Relaxed crystal structures

TmScS3 (R-3), relaxed in r2SCAN:
{"group": "R-3", "cell": {"a": 6.613, "c": 17.943}, "sites": [["Tm", "6c", 0, 0, 0.3506], ["Sc", "6c", 0, 0, 0.1541], ["S", "18f", 0.3109, 0.0114, 0.248]]}

TmRhS3 (R-3), relaxed in r2SCAN:
{"group": "R-3", "cell": {"a": 6.418, "c": 16.807}, "sites": [["Tm", "6c", 0, 0, 0.3519], ["Rh", "6c", 0, 0, 0.1621], ["S", "18f", 0.3214, 0.0265, 0.242]]}

CaTm2HfS6 (R3), relaxed in r2SCAN:
{"group": "R3", "cell": {"a": 6.763, "c": 17.937}, "sites": [["Tm", "3a", 0, 0, 0.345], ["Tm", "3a", 0, 0, 0.6473], ["Ca", "3a", 0, 0, 0.1415], ["Hf", "3a", 0, 0, 0.8452], ["S", "9b", 0.3304, 0.0264, 0.2501], ["S", "9b", 0.7257, 0.0303, 0.7518]]}

NdTmS3 (Cmcm), relaxed in r2SCAN:
{"group": "Cmcm", "cell": {"a": 3.88, "b": 12.614, "c": 9.514}, "sites": [["Nd", "4c", 0, 0.747, 0.25], ["Tm", "4a", 0, 0, 0], ["S", "4c", 0, 0.0878, 0.25], ["S", "8f", 0, 0.3582, 0.064]]}

TlTmS2 (R-3m), relaxed in r2SCAN:
{"group": "R-3m", "cell": {"a": 3.951, "c": 22.52}, "sites": [["Tl", "3a", 0, 0, 0], ["Tm", "3b", 0, 0, 0.5], ["S", "6c", 0, 0, 0.2317]]}

TmBiS3 (R-3), relaxed in r2SCAN:
{"group": "R-3", "cell": {"a": 6.917, "c": 18.642}, "sites": [["Bi", "6c", 0, 0, 0.3523], ["Tm", "6c", 0, 0, 0.1516], ["S", "18f", 0.3064, 0.0125, 0.2474]]}
